Relaxed crystal structures

Ba3Pd2Ag2 (Immm), relaxed in r2SCAN:
{"group": "Immm", "cell": {"a": 4.556, "b": 4.687, "c": 19.948}, "sites": [["Ba", "2a", 0, 0, 0], ["Ba", "4j", 0.5, 0, 0.3122], ["Pd", "4j", 0.5, 0, 0.1434], ["Ag", "4i", 0, 0, 0.4317]]}

Ba2PtAg (P-3m1), relaxed in r2SCAN:
{"group": "P-3m1", "cell": {"a": 4.678, "c": 15.491}, "sites": [["Ag", "2d", "1/3", "2/3", 0.0036], ["Ba", "2c", 0, 0, 0.1507], ["Pt", "2d", "1/3", "2/3", 0.265], ["Ba", "2d", "2/3", "1/3", 0.3666]]}

Ba2PtAg (P21/m), relaxed in r2SCAN:
{"group": "P2_1/m", "cell": {"a": 8.507, "b": 4.809, "c": 6.413, "beta": 89.11}, "sites": [["Ba", "2e", 0.1601, 0.25, 0.1456], ["Ba", "2e", 0.7108, 0.25, 0.3761], ["Pt", "2e", 0.0436, 0.25, 0.6555], ["Ag", "2e", 0.5307, 0.25, 0.8893]]}
